Relaxed structures: Im-3m Na(110) on R-3c Ni3C(11-23)

9 cells of Na(110) on 3 of Ni3C(11-23), with [1-12] along [3-411]; the film is strained by +1.9% and +0.5% in the plane and −1.0% along its normal. The learned potential PET-MAD placed the film on the substrate, for up to three pairs of terminations. DFT then relaxed up to 6 Å on each side of the interface, with the rest of the substrate held and the rest of the film rigid, and the same atoms of each slab alone.

The interface (C36Na36Ni108), relaxed in r2SCAN+rVV10:
180
Lattice="7.0707 7.6014 0 -7.941 7.6014 0 0 0 34.56" pbc="T T F"
Ni 0.271 1.138 6.608
Ni -4.062 3.972 6.646
Ni 0.942 3.972 6.646
C -4.316 7.874 6.613
C 0.688 7.874 6.613
C 5.692 7.874 6.613
Ni -2.666 8.74 6.608
Ni 2.338 8.74 6.608
Ni -1.995 11.574 6.646
Ni -3.336 6.343 6.681
Ni 1.668 6.343 6.681
Ni -1.269 13.944 6.681
Ni -1.584 4.559 6.862
Ni 3.419 4.559 6.862
Ni -5.888 7.011 6.896
Ni -0.884 7.011 6.896
Ni 4.12 7.011 6.896
Ni -5.115 9.543 6.879
Ni -0.111 9.543 6.879
Ni 4.893 9.543 6.879
Ni 0.482 12.16 6.862
C 1.181 2.438 7.565
C -1.756 10.039 7.565
C 3.248 10.039 7.565
Ni -0.426 2.799 8.496
Ni -4.736 5.374 8.492
Ni 0.268 5.374 8.492
Ni -4.069 7.928 8.535
Ni 0.935 7.928 8.535
Ni 5.939 7.928 8.535
Ni -3.363 10.4 8.496
Ni 1.641 10.4 8.496
Ni -2.669 12.975 8.492
C -1.336 4.42 8.63
C 3.668 4.42 8.63
C 0.731 12.022 8.63
Ni -6.553 8.575 8.824
Ni -1.549 8.575 8.824
Ni 3.455 8.575 8.824
Ni -2.93 3.487 8.876
Ni 2.074 3.487 8.876
Ni -2.204 6.079 8.859
Ni 2.8 6.079 8.859
Ni -0.863 11.088 8.876
Ni -0.137 13.681 8.859
C -3.823 6.492 9.677
C 1.18 6.492 9.677
C -1.757 14.093 9.677
Ni -1.772 1.84 10.467
Ni -1.098 4.397 10.5
Ni 3.906 4.397 10.5
Ni -5.433 6.891 10.524
Ni -0.429 6.891 10.524
Ni 4.575 6.891 10.524
Ni -4.709 9.441 10.467
Ni 0.295 9.441 10.467
Ni 0.969 11.998 10.5
C -6.322 8.523 10.655
C -1.318 8.523 10.655
C 3.686 8.523 10.655
Ni 0.734 2.554 10.816
Ni -3.603 5.031 10.815
Ni 1.401 5.031 10.815
Ni -2.204 10.155 10.816
Ni 2.8 10.155 10.816
Ni -1.536 12.632 10.815
Ni -7.928 7.601 10.874
Ni -2.925 7.601 10.874
Ni 2.079 7.602 10.874
C -0.87 2.958 11.656
C -3.807 10.559 11.656
C 1.197 10.559 11.656
Ni -2.478 3.361 12.51
Ni 2.521 3.36 12.503
Ni -1.761 5.903 12.451
Ni 3.241 5.911 12.457
Ni -6.105 8.487 12.516
Ni -1.079 8.475 12.509
Ni 3.923 8.481 12.516
Ni -0.416 10.966 12.496
Ni 0.303 13.517 12.453
C -3.369 4.99 12.667
C 1.636 4.988 12.673
C -1.303 12.598 12.662
Ni -0.668 1.515 12.831
Ni -4.272 6.617 12.798
Ni 0.744 6.617 12.803
Ni 5.749 6.63 12.81
Ni -3.607 9.103 12.785
Ni 1.402 9.104 12.798
Ni 0.029 4.06 12.862
Ni -2.913 11.675 12.853
Ni 2.091 11.67 12.855
C -5.878 7.022 13.655
C -0.861 7.002 13.655
C 4.14 7.015 13.661
Ni -2.494 7.438 14.429
Ni -1.771 10.013 14.42
Ni 3.231 10.01 14.441
Ni 1.145 2.41 14.453
Ni -3.164 4.947 14.507
Ni 1.85 4.953 14.518
Ni -7.484 7.445 14.503
Ni 2.516 7.435 14.469
Ni -1.084 12.562 14.498
C -3.37 9.077 14.62
C 1.639 9.069 14.64
C -0.44 1.467 14.7
Ni -1.327 3.099 14.828
Ni -5.609 5.61 14.823
Ni -0.606 5.579 14.823
Ni 4.383 5.593 14.829
Ni -4.966 8.14 14.832
Ni 0.038 8.133 14.834
Ni -4.261 10.71 14.779
Ni 0.754 10.704 14.781
Ni 5.04 8.119 14.87
C -2.943 3.476 15.71
C 2.058 3.47 15.691
C -0.866 11.083 15.669
Ni 0.458 3.96 16.509
Ni -3.845 6.597 16.495
Ni 1.806 9.006 16.521
Ni -3.139 9.059 16.484
Ni -2.464 11.58 16.472
Ni 2.522 11.576 16.488
Ni -1.79 14.097 16.537
Ni -0.246 1.399 16.596
Ni 1.127 6.536 16.571
Ni -2.059 4.727 16.746
Ni -1.388 7.138 16.651
Ni 3.558 7.11 16.711
Ni -5.6 9.595 16.675
Ni -0.643 9.614 16.675
Ni 4.322 9.586 16.7
Ni 0.091 12.274 16.701
Ni 3.013 4.624 16.763
C -5.388 5.588 16.76
C -0.426 5.551 16.781
C 4.578 5.559 16.783
Ni -6.373 7.156 16.791
C -2.827 7.689 17.568
C -0.84 15.166 17.646
C 2.108 7.652 17.658
Na -1.099 3.348 18.924
Na -3.36 10.337 18.908
Na 4.878 7.615 19.01
Na -0.404 7.88 19.035
Na 2.199 10.074 19.006
Na 1.88 5.434 19.123
Na -3.953 5.933 19.089
Na -0.737 12.897 19.137
Na -6.465 8.782 19.273
Na -0.471 10.235 22.049
Na -0.977 5.783 22.098
Na 2.165 7.666 22.102
Na -3.605 8.341 22.106
Na -3.145 12.73 22.115
Na -1.577 1.661 22.204
Na 1.695 3.329 22.187
Na -4.241 4.174 22.236
Na -6.873 6.725 22.267
Na -1.308 3.78 25.047
Na 1.931 5.469 25.047
Na -3.955 6.313 25.047
Na 5.17 7.158 25.047
Na -0.716 8.002 25.047
Na -6.602 8.847 25.047
Na 2.523 9.692 25.047
Na -3.363 10.536 25.047
Na -0.123 12.226 25.047
Na -1.604 1.672 27.972
Na 1.635 3.361 27.972
Na -4.251 4.206 27.972
Na -1.012 5.895 27.972
Na -6.898 6.74 27.972
Na 2.228 7.584 27.972
Na -3.659 8.429 27.972
Na -0.419 10.118 27.972
Na -3.066 12.652 27.972

The strained slab of Im-3m Na(110) alone (Na36), relaxed in r2SCAN+rVV10:
36
Lattice="7.0707 7.6014 0 -7.941 7.6014 0 0 0 22.4" pbc="T T F"
Na -1.3 3.76 6.825
Na 1.933 5.473 6.843
Na -3.92 6.309 6.835
Na 5.177 7.149 6.82
Na -0.708 8.029 6.845
Na -6.598 8.842 6.834
Na 2.536 9.687 6.82
Na -3.359 10.555 6.844
Na -0.097 12.25 6.863
Na -1.611 1.656 9.726
Na 1.628 3.353 9.726
Na -4.243 4.197 9.725
Na -1.005 5.889 9.724
Na -6.898 6.743 9.732
Na 2.209 7.592 9.724
Na -3.653 8.422 9.719
Na -0.426 10.145 9.74
Na -3.084 12.653 9.733
Na -1.316 3.777 12.655
Na 1.924 5.466 12.655
Na -3.963 6.31 12.655
Na 5.163 7.155 12.655
Na -0.723 8 12.655
Na -6.61 8.844 12.655
Na 2.516 9.689 12.655
Na -3.37 10.533 12.655
Na -0.131 12.223 12.655
Na -1.612 1.669 15.58
Na 1.628 3.358 15.58
Na -4.259 4.203 15.58
Na -1.019 5.892 15.58
Na -6.906 6.737 15.58
Na 2.22 7.581 15.58
Na -3.666 8.426 15.58
Na -0.427 10.115 15.58
Na -3.074 12.649 15.58

The interface (C36Na36Ni108), relaxed in r2SCAN+rVV10:
180
Lattice="7.0707 7.6014 0 -7.941 7.6014 0 0 0 35.84" pbc="T T F"
C -1.848 5.929 6.914
C 3.156 5.929 6.914
C 0.219 13.531 6.914
Ni 0.296 1.16 7.618
Ni -3.403 6.336 7.62
Ni 1.601 6.336 7.62
C -4.284 7.966 7.636
C 0.719 7.966 7.636
C 5.723 7.966 7.636
Ni -2.641 8.761 7.618
Ni 2.363 8.761 7.618
Ni -1.336 13.937 7.62
Ni -4.089 3.913 7.654
Ni 0.915 3.913 7.654
Ni -2.022 11.514 7.654
Ni -1.546 4.455 7.836
Ni 3.458 4.455 7.836
Ni 0.521 12.056 7.836
Ni -5.871 7.035 7.884
Ni -0.867 7.035 7.884
Ni 4.137 7.035 7.884
Ni -5.117 9.574 7.915
Ni -0.113 9.574 7.915
Ni 4.891 9.574 7.915
C 1.177 2.433 8.634
C -1.76 10.035 8.634
C 3.244 10.035 8.634
Ni -4.739 5.372 9.526
Ni 0.264 5.372 9.526
Ni -4.067 7.919 9.55
Ni 0.937 7.919 9.55
Ni 5.941 7.919 9.55
Ni -2.673 12.973 9.526
Ni -0.428 2.805 9.553
Ni -3.365 10.406 9.553
Ni 1.639 10.406 9.553
C -1.33 4.426 9.705
C 3.673 4.426 9.705
C 0.736 12.028 9.705
Ni -2.927 3.504 9.911
Ni 2.077 3.504 9.911
Ni -2.208 6.071 9.887
Ni 2.796 6.071 9.887
Ni -6.552 8.579 9.868
Ni -1.548 8.579 9.868
Ni 3.456 8.579 9.868
Ni -0.86 11.105 9.911
Ni -0.141 13.672 9.887
C -3.825 6.49 10.708
C 1.179 6.49 10.708
C -1.758 14.092 10.708
Ni -1.77 1.839 11.51
Ni -4.707 9.44 11.51
Ni 0.297 9.44 11.51
Ni -1.096 4.408 11.556
Ni 3.907 4.408 11.556
Ni -5.432 6.893 11.559
Ni -0.428 6.893 11.559
Ni 4.576 6.893 11.559
Ni 0.97 12.01 11.556
C -6.321 8.523 11.702
C -1.317 8.523 11.702
C 3.687 8.523 11.702
Ni 0.735 2.555 11.859
Ni -3.602 5.035 11.856
Ni 1.402 5.035 11.856
Ni -7.931 7.602 11.905
Ni -2.927 7.602 11.905
Ni 2.076 7.602 11.905
Ni -2.202 10.157 11.859
Ni 2.802 10.157 11.859
Ni -1.535 12.636 11.856
C -0.87 2.958 12.7
C -3.807 10.559 12.7
C 1.197 10.559 12.7
Ni -1.764 5.914 13.488
Ni 3.235 5.922 13.487
Ni 0.299 13.518 13.482
Ni -2.473 3.36 13.56
Ni 2.527 3.363 13.556
Ni -6.1 8.487 13.551
Ni -1.083 8.486 13.554
Ni 3.905 8.494 13.556
Ni -0.405 10.962 13.56
C -3.368 4.986 13.708
C 1.635 4.991 13.712
C -1.301 12.592 13.707
Ni -4.266 6.614 13.825
Ni 0.744 6.623 13.832
Ni 5.742 6.623 13.827
Ni -3.605 9.111 13.84
Ni -0.664 1.521 13.864
Ni 0.026 4.071 13.906
Ni 1.4 9.119 13.872
Ni -2.909 11.669 13.898
Ni 2.093 11.665 13.906
C -5.867 7.013 14.683
C -0.858 7.013 14.689
C 4.135 7.028 14.684
Ni 1.184 2.433 15.506
Ni -3.148 4.929 15.544
Ni -7.487 7.445 15.487
Ni -2.489 7.434 15.471
Ni 2.522 7.432 15.53
Ni -1.753 10.027 15.496
Ni 3.232 10.029 15.505
Ni -1.083 12.525 15.539
Ni 1.845 4.946 15.55
C -0.415 1.501 15.729
C -3.356 9.101 15.684
C 1.642 9.084 15.739
Ni -5.629 5.576 15.828
Ni 4.397 5.587 15.813
Ni -4.975 8.166 15.844
Ni -1.315 3.122 15.881
Ni -0.607 5.592 15.853
Ni 0.038 8.131 15.886
Ni 5.046 8.157 15.861
Ni -4.251 10.723 15.853
Ni 0.743 10.707 15.89
C -2.92 3.473 16.799
C 2.093 3.486 16.793
C -0.844 11.07 16.816
Ni -3.808 6.505 17.402
Ni -1.703 14.137 17.411
Ni -0.135 1.34 17.503
Ni 0.468 3.993 17.535
Ni -3.126 8.885 17.45
Ni 1.882 8.923 17.525
Ni -2.47 11.579 17.523
Ni 2.524 11.584 17.533
Ni 1.226 6.498 17.553
Ni 3.042 4.764 17.737
C 4.679 5.654 17.731
Ni -1.407 7.144 17.69
Ni -6.322 7.184 17.687
Ni 3.673 7.158 17.715
Ni 4.328 9.537 17.737
Ni -2.006 4.76 17.776
C -5.369 5.642 17.78
C -0.363 5.651 17.809
Ni -0.715 9.527 17.761
Ni -5.619 9.587 17.771
Ni 0.036 12.412 17.765
Na -1.119 2.962 19.857
Na 0.88 10.822 19.869
Na -3.658 5.759 19.976
Na -0.144 7.356 20.025
Na -2.984 9.959 19.96
Na -2.043 13.469 19.991
Na 1.894 4.532 20.134
Na -6.381 8.204 20.211
Na 3.237 8.314 20.183
Na 3.286 10.865 23.012
Na 0.625 13.346 23.027
Na -0.666 5.033 23.059
Na -3.263 7.625 23.076
Na 5.91 8.314 23.052
Na 0.023 9.241 23.118
Na 2.007 2.518 23.176
Na 2.603 6.617 23.181
Na -2.673 11.75 23.166
Na -0.898 2.879 25.977
Na 2.341 4.568 25.977
Na -3.545 5.412 25.977
Na 5.58 6.257 25.977
Na -0.306 7.102 25.977
Na -6.192 7.946 25.977
Na 2.933 8.791 25.977
Na -2.953 9.635 25.977
Na 0.286 11.325 25.977
Na 2.045 2.46 28.903
Na -0.602 4.994 28.903
Na 2.637 6.683 28.903
Na -3.249 7.528 28.903
Na 5.877 8.373 28.903
Na -0.01 9.217 28.903
Na 3.23 10.906 28.903
Na -2.657 11.751 28.903
Na 0.583 13.44 28.903
